Relaxed crystal structures

Cu2ZnSnSeS3 (Cm), relaxed in r2SCAN:
{"group": "Cm", "cell": {"a": 7.762, "b": 7.716, "c": 6.723, "beta": 125.19}, "sites": [["Cu", "4b", 0, 0.2352, 0], ["Zn", "2a", 0.4967, 0, 0.4784], ["Sn", "2a", 0.9889, 0, 0.4848], ["Se", "2a", 0.39, 0, 0.759], ["S", "2a", 0.8662, 0, 0.7483], ["S", "4b", 0.3605, 0.2436, 0.2202]]}

Cu2CdSnTeS3 (Cm), relaxed in r2SCAN:
{"group": "Cm", "cell": {"a": 8.128, "b": 8.11, "c": 6.893, "beta": 125.19}, "sites": [["Cu", "4b", 0, 0.2243, 0], ["Cd", "2a", 0.4935, 0, 0.4569], ["Sn", "2a", 0.9711, 0, 0.4702], ["Te", "2a", 0.3811, 0, 0.7696], ["S", "2a", 0.8774, 0, 0.7513], ["S", "4b", 0.3467, 0.2605, 0.1991]]}

PbCu2CdSeS3 (Cm), relaxed in r2SCAN:
{"group": "Cm", "cell": {"a": 8.044, "b": 8.079, "c": 6.911, "beta": 125.48}, "sites": [["Cu", "4b", 0, 0.2369, 0], ["Cd", "2a", 0.4948, 0, 0.4797], ["Pb", "2a", 0.988, 0, 0.487], ["Se", "2a", 0.3976, 0, 0.7851], ["S", "2a", 0.8823, 0, 0.7787], ["S", "4b", 0.349, 0.247, 0.198]]}

Cu2HgSnSeS3 (Cm), relaxed in r2SCAN:
{"group": "Cm", "cell": {"a": 7.99, "b": 7.992, "c": 6.809, "beta": 125.58}, "sites": [["Cu", "4b", 0, 0.2357, 0], ["Hg", "2a", 0.4931, 0, 0.4815], ["Sn", "2a", 0.9857, 0, 0.4836], ["Se", "2a", 0.3783, 0, 0.7762], ["S", "2a", 0.8894, 0, 0.766], ["S", "4b", 0.351, 0.2606, 0.2052]]}
